Relaxed surfaces of HfTiLiLa2YO9 (P-1)

Miller indices refer to the conventional cell with roughly a = 5.5 Å, b = 5.6 Å, c = 12.6 Å, alpha = 103.8°, beta = 102.6°, gamma = 89.8°. A slab's termination, or an adsorbate's site, needn't be the most stable one. Unless it was free, the lattice is the bulk crystal's, which may come from another functional.

A (001) slab (4 Hf, 8 La, 4 Li, 36 O, 4 Ti and 4 Y atoms), relaxed in r2SCAN with the first 24 atoms held:
60
Lattice="5.6417 0 0 -0.1144 11.018 0 0 0 27.6987" pbc="T T F"
O 4.277 3.73 11.921
O 4.22 9.239 11.921
O 1.452 4.392 12.158
O 1.394 9.901 12.158
O 5.041 0.455 13.456
O 2.409 2.065 13.506
O 4.984 5.964 13.456
O 2.352 7.574 13.506
La 5.58 2.739 13.771
La 5.522 8.248 13.771
Y 2.829 5.395 13.876
Y 2.772 10.904 13.876
O 4.036 3.804 15.192
O 1.418 4.259 15.215
O 3.979 9.313 15.192
O 1.36 9.768 15.215
Li 5.322 5.478 15.559
Li 5.265 10.987 15.559
Ti 2.522 2.688 15.653
Ti 2.465 8.197 15.653
O 3.598 1.115 15.82
O 3.541 6.624 15.82
O 0.897 1.613 15.852
O 0.839 7.122 15.852
O 3.423 1.139 8.068
O 3.366 6.648 8.068
La 4.824 2.456 9.044
La 4.766 7.965 9.044
Y 2.305 0.031 9.438
Y 2.248 5.54 9.438
O 0.077 4.827 9.531
O 0.02 10.336 9.531
O 2.833 3.484 9.643
O 2.776 8.993 9.643
O 3.713 1.051 10.925
O 0.925 1.572 10.881
O 3.656 6.56 10.925
O 0.868 7.081 10.881
Hf 2.526 2.727 11.514
Hf 5.347 5.4 11.46
Hf 2.469 8.236 11.514
Hf 5.289 10.909 11.46
La 2.204 5.466 17.396
La 2.147 10.975 17.396
O 2.575 3.067 17.52
O 5.378 4.909 17.508
O 2.518 8.576 17.52
O 5.321 10.418 17.508
La 5.135 2.561 17.666
La 5.077 8.07 17.666
O 3.762 0.912 19.065
O 3.704 6.421 19.065
O 1 1.015 19.203
O 0.943 6.524 19.203
Ti 5.162 5.362 19.28
Ti 5.105 10.871 19.28
Li 2.45 2.155 19.506
Li 2.393 7.664 19.506
O 5.062 3.679 19.81
O 5.005 9.188 19.81

A (11-4) slab (8 Hf, 16 La, 8 Li, 72 O, 8 Ti and 8 Y atoms), relaxed in r2SCAN:
120
Lattice="7.8445 0 0 0.0737 16.8254 0 0 0 26.7537" pbc="T T F"
O 7.83 7.745 8.131
O 7.506 1.926 8.234
O 4.021 9.326 8.208
O 7.849 13.23 8.155
O 4.132 3.811 8.284
O 3.536 14.863 8.288
O 2.166 5.63 8.555
La 1.93 3.047 8.727
O 2.124 11.223 8.844
O 5.993 16.263 8.945
O 2.007 0.626 8.978
La 1.953 8.315 8.978
La 5.934 13.695 9.038
Li 0.192 5.94 9.101
La 5.991 8.42 9.079
Li 0.129 11.352 9.1
Y 1.882 13.551 9.149
Hf 3.944 16.561 9.148
Hf 7.786 0.183 9.212
Y 6.012 3.185 9.267
Ti 3.814 5.417 9.316
Ti 3.893 10.899 9.268
O 5.871 11.106 9.322
O 5.816 5.556 9.423
O 4.407 1.719 10.118
O 0.278 3.811 10.135
O 3.802 12.667 10.209
O 0.697 15.274 10.193
O 3.673 7.051 10.282
O 0.462 9.627 10.462
O 3.317 4.396 10.836
O 0.342 12.42 10.846
O 0.492 6.84 10.904
O 3.818 10.045 10.876
O 3.877 15.846 10.927
O 7.45 0.974 10.986
O 6.115 14.095 11.403
O 6.125 8.359 11.484
O 5.941 3.42 11.739
La 6.23 5.903 11.789
La 6.013 11.13 11.789
Hf 4.011 2.661 11.902
Li 4.143 8.415 11.917
Ti 0.183 8.534 11.871
Li 4.065 13.881 11.872
Hf 0.113 2.875 11.972
Y 2.256 6.079 12.032
La 2.105 11.274 11.956
La 1.862 16.473 12.045
O 2.04 2.135 12.075
Ti 0.06 13.865 12.054
Y 5.82 16.309 12.055
O 2.041 8.341 12.437
O 2.005 13.942 12.398
O 0.513 4.643 12.951
O 4.305 6.422 13.025
O 7.649 15.552 13.029
O 4.584 1.113 13.079
O 7.633 9.928 13.126
O 4.497 12.304 13.22
O 7.625 12.828 13.534
O 4.49 15.204 13.628
O 7.744 1.884 13.729
O 7.465 7.194 13.675
O 4.474 9.58 13.725
O 3.691 3.663 13.803
O 2.237 16.791 14.317
O 2.274 11.19 14.356
Y 1.949 2.228 14.721
O 2.165 6.172 14.678
La 2.416 8.659 14.708
Y 6.303 8.823 14.699
Ti 4.218 11.267 14.7
Hf 4.091 5.432 14.782
La 2.173 13.858 14.798
Li 0.135 16.717 14.837
Hf 0.194 5.646 14.852
Li 0.214 11.251 14.882
Ti 4.095 16.598 14.883
La 5.819 2.404 14.965
O 6.108 4.887 15.014
La 6.11 14.001 14.965
O 5.998 16.773 15.27
O 6.007 11.037 15.35
O 3.713 1.466 15.849
O 4.599 7.332 15.768
O 0.401 9.286 15.826
O 0.888 3.911 15.917
O 3.936 12.712 15.908
O 0.461 15.087 15.878
O 3.816 15.505 16.292
O 0.532 1.256 16.472
O 0.476 12.465 16.545
O 3.927 4.496 16.619
O 7.642 6.588 16.636
O 3.581 9.858 16.561
O 6.233 2.751 17.33
Ti 0.391 2.889 17.437
O 6.252 14.026 17.431
Y 6.037 5.121 17.487
Hf 4.263 8.124 17.542
Ti 0.385 14.233 17.486
Hf 0.334 8.571 17.606
Y 2.396 11.581 17.604
Li 4.013 2.367 17.652
La 6.189 11.437 17.715
Li 4.149 13.78 17.653
La 6.132 16.712 17.675
O 2.198 7.681 17.775
O 6.13 8.869 17.808
La 2.325 16.817 17.776
O 2.154 13.909 17.909
La 2.275 5.26 18.026
O 2.039 2.676 18.199
O 0.072 4.496 18.47
O 4.543 6.381 18.52
O 0.743 10.269 18.466
O 0.257 15.805 18.545
O 4.219 0.562 18.623
O 4.274 11.902 18.599

A (001) slab (2 Hf, 4 La, 2 Li, 18 O, 2 Ti and 2 Y atoms), relaxed in r2SCAN with the first 12 atoms held:
30
Lattice="5.5093 0 0 0.0586 5.6414 0 0 0 27.651" pbc="T T F"
O 1.824 4.315 11.897
O 1.132 1.497 12.135
O 5.107 5.045 13.432
O 3.469 2.43 13.483
La 2.828 5.608 13.747
Y 0.144 2.885 13.852
O 1.266 1.462 15.192
O 1.748 4.076 15.168
Li 0.087 5.379 15.535
Ti 2.847 2.55 15.629
O 3.906 0.913 15.828
O 4.432 3.61 15.796
O 4.133 1.144 8.021
La 3.023 5.315 9.06
Y 5.437 2.11 9.358
O 2.039 2.796 9.549
O 0.792 0.119 9.607
O 4.485 3.756 10.735
O 3.979 0.952 10.926
Hf 2.767 2.603 11.403
Hf 0.142 5.361 11.486
La 0.067 2.262 17.373
O 2.469 2.606 17.498
O 0.656 5.429 17.484
La 3.002 5.162 17.643
O 4.636 3.772 19.042
O 4.505 1.011 19.179
Ti 0.202 5.219 19.257
Li 3.379 2.474 19.479
O 1.883 5.104 19.788

A (1-13) slab (8 Hf, 16 La, 8 Li, 72 O, 8 Ti and 8 Y atoms), relaxed in r2SCAN with the first 48 atoms held:
120
Lattice="7.9263 0 0 0.1467 16.6859 0 0 0 26.6441" pbc="T T F"
O 1.969 0.181 11.402
O 1.978 5.721 11.458
Y 1.636 8.077 11.811
O 1.93 10.479 11.79
Li 7.799 0.2 11.879
La 1.827 2.887 11.888
La 5.874 2.934 11.928
Ti 3.846 5.575 11.85
Li 7.828 5.622 11.937
La 5.739 8.152 11.885
Hf 3.924 11.254 11.908
Hf 7.887 11.254 11.908
La 2.108 14.356 11.931
Ti 3.855 0.246 11.966
O 5.917 12.028 12.026
Y 6.211 14.43 12.005
O 5.722 0.101 12.358
O 5.731 5.641 12.414
O 3.586 1.736 13.028
O 3.494 7.489 12.957
O 7.365 9.62 13.027
O 0.258 15.168 13.137
O 0.211 4.034 13.168
O 3.308 12.732 13.168
O 3.532 4.624 13.508
O 0.482 7.06 13.476
O 3.58 15.757 13.476
O 0.058 1.37 13.616
O 4.352 10.172 13.617
O 0.297 12.303 13.687
O 5.986 14.151 14.23
O 5.848 3.005 14.286
Y 5.506 5.361 14.639
O 5.8 7.763 14.618
La 5.697 0.171 14.716
Ti 7.716 2.859 14.678
La 1.683 5.436 14.713
Hf 3.83 8.538 14.736
Hf 7.794 8.538 14.736
Li 3.89 14.169 14.707
La 1.817 0.218 14.757
Li 3.771 2.906 14.765
La 5.978 11.64 14.759
Y 2.154 11.714 14.833
Ti 7.872 14.216 14.794
O 1.861 9.312 14.854
O 1.675 2.925 15.242
O 1.812 14.07 15.186
O 3.789 4.834 8.093
O 7.856 6.599 8.129
O 3.931 12.023 8.098
O 0.179 12.047 8.218
O 4.139 15.774 8.186
O 0.213 0.878 8.363
O 6.173 8.862 8.405
O 6.059 2.758 8.758
La 5.78 5.285 8.926
Y 5.974 11.058 8.862
Ti 7.769 8.141 9.046
Hf 3.979 13.894 9.04
La 5.843 0.196 9.087
La 1.91 5.44 9.07
La 2.066 10.926 9.113
O 1.919 14.616 9.123
Y 2.19 0.233 9.188
Ti 7.873 2.547 9.244
Li 3.868 3.008 9.163
Li 4.365 8.397 9.246
O 5.958 13.453 9.173
Hf 7.978 13.815 9.179
O 1.716 8.51 9.308
O 1.884 2.763 9.355
O 7.758 4.364 10.006
O 7.566 10.215 10.217
O 4.126 1.209 10.282
O 4.379 6.815 10.34
O 7.383 15.455 10.3
O 4.476 9.96 10.4
O 3.207 12.58 10.502
O 7.584 7.379 10.72
O 4.085 4.068 10.826
O 7.615 1.811 10.881
O 0.364 12.979 10.903
O 4.319 15.052 10.869
O 3.427 6.813 15.741
O 3.956 1.294 15.763
O 7.398 4.739 15.775
O 7.632 15.723 15.818
O 4.133 12.413 15.924
O 0.584 7.212 16.142
O 7.241 9.832 16.244
O 4.334 4.337 16.344
O 7.338 12.977 16.305
O 7.444 1.897 16.363
O 4.151 9.577 16.427
O 3.959 15.427 16.638
O 1.76 0.343 17.289
O 2.074 11.282 17.337
Ti 3.697 0.559 17.4
Li 7.352 11.395 17.399
Li 7.703 0.098 17.481
Y 1.454 2.872 17.457
O 1.871 5.176 17.521
Hf 3.739 5.976 17.465
O 5.759 6.338 17.471
La 1.724 8.866 17.531
La 5.727 2.909 17.557
Hf 7.738 5.898 17.604
Ti 3.948 11.65 17.598
La 1.88 14.351 17.574
La 5.937 14.506 17.719
Y 5.743 8.733 17.782
O 5.511 0.347 17.886
O 5.544 10.929 18.239
O 3.431 2.227 18.281
O 3.612 7.745 18.426
O 7.579 4.018 18.458
O 7.786 7.769 18.546
O 3.861 13.192 18.515
O 7.928 14.958 18.551

A (01-1) slab (4 Hf, 8 La, 4 Li, 36 O, 4 Ti and 4 Y atoms), relaxed in r2SCAN with the first 23 atoms held:
60
Lattice="5.5093 0 0 2.6722 12.3086 0 0 0 26.9321" pbc="T T F"
O 1.63 2.197 11.561
Li 5.49 6.587 11.578
O 5.001 8.713 11.693
O 4.499 2.705 12.231
La 2.722 8.287 12.177
Hf 5.515 10.534 12.449
La 0.126 0.471 12.721
O 3.858 6.054 12.666
O 3.356 0.046 13.204
Li 2.867 2.172 13.319
O 6.727 6.562 13.336
O 3.803 10.7 13.596
La 5.542 4.12 13.804
O 2.422 4.136 13.924
O 6.594 9.543 14.012
Ti 2.8 5.905 14.308
O 1.207 1.539 14.516
O 3.422 8.029 14.641
Y 5.605 7.573 15.009
O 4.031 2.055 15.104
Hf 2.789 9.942 15.207
O 4.384 5.52 15.309
Y 2.811 0.003 15.405
O 6.521 7.637 7.901
La 5.585 5.24 8.519
O 2.359 5.43 8.618
O 6.292 10.99 8.84
Ti 2.506 7.255 8.889
O 1.169 2.443 8.999
O 3.243 9.265 9.068
Y 5.4 8.893 9.415
O 4.344 6.866 9.519
O 3.958 3.132 9.552
Hf 2.503 11.07 9.713
Y 2.74 1.131 9.932
O 4.945 0.718 10.303
Ti 5.569 2.672 10.416
O 7.08 7.298 10.435
O 5.924 4.606 10.751
O 4.394 11.524 10.877
La 2.836 4.489 11.087
O 7.287 10.391 11.385
O 7.67 11.806 15.772
O 1.731 6.087 15.911
Ti 5.582 1.705 16.178
O 4.525 10.361 16.347
O 5.973 3.48 16.4
La 2.86 3.513 16.588
O 7.321 9.276 16.895
Li 5.369 5.28 16.975
O 1.667 0.916 17.135
O 5.238 7.531 17.272
O 4.529 1.353 17.698
La 2.96 7.111 17.717
Hf 5.424 9.491 17.88
O 3.574 5.033 18.041
La 2.775 11.484 18.16
Li 3.021 0.664 18.402
O 6.106 11.169 18.757
O 3.764 9.303 18.892

A (011) slab (6 Hf, 12 La, 6 Li, 54 O, 6 Ti and 6 Y atoms), relaxed in r2SCAN with the first 35 atoms held:
90
Lattice="5.5093 0 0 -2.7199 14.8508 0 0 0 29.7958" pbc="T T F"
La 0.05 3.252 12.096
O 3.922 5.456 12.392
Li 2.926 11.552 12.832
Hf 0.117 6.611 12.895
Li 2.818 1.669 12.958
O 1.822 7.765 13.399
La 0.184 9.969 13.695
O 0.749 4.91 13.938
O 0.543 14.756 14.013
La 0.143 0.005 14.081
O 1.186 2.12 14.083
O 1.265 12.018 14.104
O -1.419 12.8 14.113
O 4.055 2.958 14.154
O 3.415 10.043 14.335
Y 2.933 4.877 14.523
O -0.896 7.3 14.536
Ti 0.165 13.286 15.07
Hf 2.901 8.263 15.181
Ti 0.128 3.241 15.293
O 1.189 9.227 15.826
Y 2.869 11.649 15.839
O 2.387 6.483 16.028
O 1.712 3.727 16.249
O 1.747 13.569 16.208
La 2.87 1.671 16.281
O -0.25 1.771 16.35
O 4.537 4.509 16.259
O -0.893 14.406 16.279
O -0.457 11.617 16.425
La 0.108 6.558 16.668
O -1.529 8.761 16.963
Li 0.195 0.007 17.404
Li 2.877 4.974 17.53
Hf 0.176 9.916 17.467
O 3.827 2.412 8.076
Hf 0.021 3.149 8.55
O 1.47 4.693 8.775
Li 0.132 13.247 8.797
La 0.129 6.77 9.24
O 0.559 11.522 9.423
O 0.724 1.638 9.466
O 1.198 8.667 9.62
O -1.512 9.554 9.643
O -1.497 13.641 9.567
O 3.462 6.72 9.729
O 1.251 14.404 9.683
La 2.905 11.59 9.856
Y 2.92 1.475 9.964
O 4.644 4.149 9.978
Ti 0.114 10.018 10.397
Hf 2.781 4.958 10.464
Ti -2.616 14.754 10.614
O 1.211 6.05 11.227
Y 2.806 8.312 11.241
O 2.332 3.211 11.348
O 1.715 10.291 11.637
O 1.623 0.427 11.721
O 4.487 1.227 11.655
O -0.915 11.139 11.715
La 0.12 13.268 11.825
O 2.526 13.296 11.767
O -0.517 8.287 11.853
O 1.891 11.075 17.883
La 0.292 13.356 18.325
O 4.116 0.506 18.57
O 1.419 1.213 18.599
La 0.137 3.101 18.57
O 0.77 8.316 18.601
O -1.98 13.244 18.585
O 3.322 3.241 18.743
O 1.284 5.422 18.674
O 4.166 6.102 18.684
Y 2.959 7.901 19.092
O -0.528 10.792 19.302
Hf 3.01 11.502 19.481
Ti 2.924 1.461 19.925
Ti 0.138 6.267 19.994
Y -2.534 14.739 20.22
O 2.588 9.714 20.39
La 2.861 4.68 20.53
O -0.369 14.714 20.614
O -0.961 7.643 20.735
O 2.067 12.692 20.673
O 4.616 1.778 20.783
O 1.681 6.989 20.792
O 1.863 2.722 20.937
O -0.244 4.74 20.908
La 0.45 9.32 20.95
Li 0.185 2.981 21.608

A (02-1) slab (8 Hf, 16 La, 8 Li, 72 O, 8 Ti and 8 Y atoms), relaxed in r2SCAN with the first 48 atoms held:
120
Lattice="5.5093 0 0 -0.1062 24.0744 0 0 0 27.2339" pbc="T T F"
Y 2.752 2.464 11.857
O 5.001 10.204 11.888
La 2.798 14.398 11.957
O 0.426 6.057 12.125
O 0.585 22.195 12.095
Hf 0.059 0.112 12.207
Ti 0.048 4.247 12.156
La 2.815 6.1 12.238
Hf 0.005 12.149 12.207
Li 0.03 16.19 12.15
La 2.705 18.198 12.175
O 4.936 2.103 12.319
Li -0.019 8.108 12.263
O 5.094 18.241 12.289
Ti -0.037 20.051 12.257
La 2.722 9.9 12.457
O 0.519 14.094 12.525
Y 2.768 21.835 12.557
O 1.763 0.774 13.279
O 1.63 3.831 13.253
O 3.803 12.574 13.286
O 1.547 19.906 13.32
O 3.858 7.838 13.445
O 3.879 15.849 13.46
O 4.499 4.479 13.789
O 4.372 20.543 13.774
O 1.194 16.486 13.914
O 4.448 23.818 13.948
O 1.218 8.486 13.981
O 1.085 11.543 13.955
Y -0.026 14.557 14.677
O 2.222 22.297 14.709
La 0.126 2.417 14.777
O 3.422 10.214 14.915
O 3.157 18.151 14.945
Hf 2.843 0.168 15.027
Li 2.867 4.209 14.97
La 0.033 6.217 14.996
Hf 2.789 12.205 15.027
Ti 2.779 16.341 14.977
O 2.422 6.26 15.109
Ti 2.8 8.07 15.078
O 2.157 14.197 15.139
La 0.036 18.193 15.059
Li 2.712 20.201 15.084
O 3.356 2.113 15.345
La -0.056 21.994 15.277
Y 0.096 9.853 15.377
O 3.921 15.422 7.966
O 4.756 4.267 8.353
O 1.097 16.188 8.417
O 1.001 8.31 8.495
O 4.48 23.935 8.475
O 0.774 11.77 8.611
La 5.368 2.315 9.11
Y -0.06 14.331 9.107
Ti 2.804 16.121 9.149
O 2.149 22.127 9.086
O 3.218 10.097 9.229
Li 3.008 4.336 9.414
La 0.037 6.095 9.399
Hf 2.502 12.05 9.43
O 3.2 18.019 9.382
O 2.438 6.239 9.545
Ti 2.524 8.126 9.512
Hf 2.822 23.978 9.507
Y 5.372 9.869 9.649
O 2.16 14.056 9.593
O 3.11 1.954 9.658
La 0.032 17.757 9.652
Li 2.636 20.091 9.695
La -0.023 22.031 9.666
O 4.316 7.911 10.287
O 1.02 0.337 10.403
O 4.408 12.666 10.475
O 4.378 15.736 10.507
O 1.104 3.737 10.628
O 0.963 19.846 10.55
O 3.935 4.345 11.137
O 1.629 8.412 11.059
O 1.689 16.488 11.053
O 3.905 20.544 11.115
O 1.777 11.744 11.216
O 3.733 23.506 11.2
O 1.071 0.573 16.018
O 4.518 12.886 16.034
O 4.422 7.973 16.097
O 4.346 15.847 16.119
O 1.219 3.905 16.175
O 1.053 19.904 16.181
O 1.744 8.58 16.606
O 1.779 16.546 16.684
O 3.873 20.656 16.727
O 1.827 11.98 16.831
O 3.843 23.725 16.759
O 4.041 4.406 16.947
Li 0.106 16.301 17.539
Y 2.985 2.448 17.585
O 5.247 10.363 17.576
La 2.765 14.36 17.567
La 2.71 18.634 17.582
O 0.582 22.336 17.641
Ti 0.324 4.191 17.722
O 0.41 6.078 17.689
Hf 5.429 12.413 17.727
Hf 0.346 0.267 17.804
La 2.811 6.222 17.835
Li 5.35 7.981 17.82
O 5.051 18.372 17.851
O 5.139 2.22 18.005
La 2.99 10.002 18.124
O 0.593 14.264 18.148
Ti -0.062 20.27 18.085
Y 2.802 22.061 18.126
O 2.074 0.548 18.623
O 1.847 4.007 18.739
O 3.771 12.457 18.759
O 1.645 20.204 18.816
O 3.601 8.05 18.88
O 4.33 20.97 19.268

A (11-1) slab (6 Hf, 12 La, 6 Li, 54 O, 6 Ti and 6 Y atoms), relaxed in r2SCAN:
90
Lattice="7.8445 0 0 3.7135 12.0355 0 0 0 27.5089" pbc="T T F"
O 4.282 7.498 7.822
O 0.476 0.522 7.88
O 8.221 3.392 7.864
La 6.36 1.888 7.965
La 5.948 6.132 8.281
O 4.06 1.406 8.42
Y 1.961 1.984 8.411
O 5.968 3.938 9.141
O 9.762 11.817 9.244
Ti 3.849 7.905 9.516
O 7.951 5.817 9.564
Ti 7.975 4.023 9.702
O 4.177 9.825 9.688
Hf 3.861 11.776 9.744
O 9.904 7.999 9.76
Hf 7.907 11.966 9.949
O 2.037 3.583 10.025
Li 4.178 4.053 10.014
O 5.991 7.72 10.025
Li 7.992 7.894 9.956
O 2.152 0.368 10.128
O 7.581 1.876 10.147
O 4.11 5.96 10.072
O 7.809 10.076 10.397
Y 9.806 9.48 11.512
O 7.547 4.154 11.589
La 2.27 6.01 11.59
La 5.726 9.582 11.618
O 4.596 0.646 11.766
O 4.455 3.528 11.843
La 6.096 6.025 11.796
O 3.7 8.108 11.786
O 11.272 11.36 11.798
O 8.317 7.599 11.907
La 2.262 2.158 11.981
Y 6.343 2.319 12.046
O 8.188 1.847 13.239
O 5.978 11.555 13.183
O 2.246 4.213 13.272
O 8.528 9.95 13.377
O 4.45 5.82 13.494
O 6.134 8.218 13.485
Ti 4.107 4.032 13.721
Li 3.988 7.78 13.729
Li 8.135 4.003 13.78
Ti 8.016 7.751 13.788
Hf 3.996 11.909 13.754
Hf 7.918 11.909 13.754
O 5.989 3.565 14.024
O 7.673 5.963 14.014
O 3.595 1.833 14.132
O 9.877 7.57 14.237
O 6.145 0.228 14.326
O 3.935 9.935 14.27
Y 5.78 9.463 15.463
La 9.861 9.625 15.528
O 3.806 4.184 15.602
O 0.851 0.423 15.711
O 8.423 3.674 15.723
La 6.027 5.758 15.713
O 7.668 8.255 15.666
O 7.527 11.137 15.743
La 6.397 2.201 15.891
La 2.008 5.773 15.919
O 4.576 7.629 15.92
Y 2.317 2.303 15.997
O 4.314 1.707 17.112
O 8.012 5.823 17.437
O 4.542 9.907 17.361
O 9.971 11.414 17.381
O 6.131 4.063 17.484
Li 7.945 7.73 17.495
O 10.086 8.2 17.484
Li 4.13 3.889 17.553
Hf 7.929 11.852 17.56
O 2.219 3.784 17.749
Hf 0.417 0.007 17.765
O 7.946 1.958 17.821
Ti 4.148 7.76 17.807
O 4.171 5.965 17.945
Ti 8.273 3.878 17.993
O 6.075 12.001 18.265
O 6.154 7.845 18.367
Y 10.162 9.799 19.098
O 8.063 10.377 19.088
La 6.175 5.651 19.228
La 5.763 9.895 19.544
O 3.902 8.391 19.645
O 3.802 11.261 19.629
O 7.841 4.285 19.686

A (10-2) slab (6 Hf, 12 La, 6 Li, 54 O, 6 Ti and 6 Y atoms), relaxed in r2SCAN with the first 36 atoms held:
90
Lattice="5.6417 0 0 2.6682 14.6302 0 0 0 29.8967" pbc="T T F"
O 2.708 9.948 12.112
O 3.212 0.262 12.217
O 5.554 5.129 12.352
Li 2.883 8.01 12.909
Hf 5.699 3.133 12.961
Li 5.542 12.886 13.013
O 5.844 1.136 13.571
O 2.544 6.003 13.705
O 5.716 10.947 13.81
Y 6.032 6.672 13.934
O 3.976 3.387 14.039
O 4.62 8.42 14.107
La 2.847 11.272 14.099
O 7.323 13.323 14.104
La 2.673 1.302 14.275
O 1.597 8.659 14.495
O 4.383 13.579 14.532
O 1.159 3.568 14.718
Hf 2.907 4.699 15.227
Ti 5.725 9.673 15.15
Ti 2.757 14.355 15.304
O 4.654 5.829 15.736
O 4.099 10.448 15.922
O 4.216 0.739 15.959
La 3.14 8.096 16.179
O 1.194 0.978 16.347
O 6.801 10.705 16.35
O 1.837 6.01 16.415
La 5.634 12.756 16.355
Y 5.423 2.726 16.52
O 2.765 13.08 16.644
O 3.269 3.394 16.749
O 5.611 8.261 16.883
Li 2.94 11.142 17.441
Li 2.931 1.388 17.545
Hf 5.756 6.265 17.493
O 5.64 2.142 7.983
O 3.675 13.341 8.156
Hf 5.677 0.338 8.634
Li 3.047 4.615 8.715
O 5.865 7.798 9.119
O 2.54 2.971 9.285
O 3.938 0.031 9.541
Y 6.043 3.473 9.599
O 4.564 5.18 9.622
La 2.529 8.3 9.612
La 5.275 12.482 9.563
O 1.625 5.56 9.828
O 6.907 10.338 9.797
O 3.989 10.412 9.821
O 1.017 0.647 10.306
Ti 5.655 6.563 10.338
Hf 2.899 1.564 10.627
Ti 2.578 11.195 10.835
O 4.62 2.628 11.243
O 4.014 7.428 11.2
O 6.841 12.377 11.411
La 3.086 4.988 11.633
O 3.829 12.507 11.564
O 6.724 7.612 11.689
La 5.417 9.544 11.747
O 1.794 2.885 11.887
Y 7.993 14.253 11.993
O 5.921 4.26 18.092
O 2.612 9.017 18.182
O 5.611 14.161 18.301
Y 6.142 9.702 18.615
O 4.719 11.568 18.67
La 3.072 14.442 18.693
O 4.731 1.798 18.839
La 2.703 4.43 18.757
O 4.144 6.437 18.772
O 7.323 11.694 19.048
O 1.247 6.715 19.209
O 1.786 2.025 19.303
Ti 5.879 12.886 19.565
Hf 2.928 7.927 19.944
Ti 5.84 2.874 20.13
O 4.532 9.137 20.176
O 7.194 13.889 20.489
O 4.219 3.982 20.568
La 3.284 11.09 20.566
Y 5.362 5.93 20.667
O 1.77 9.343 20.703
O 4.524 13.356 20.699
La 3.339 1.155 20.835
O 1.263 4.31 20.853
O 5.568 1.752 21.441
O 3.45 6.599 21.43
Li 2.834 4.88 21.674
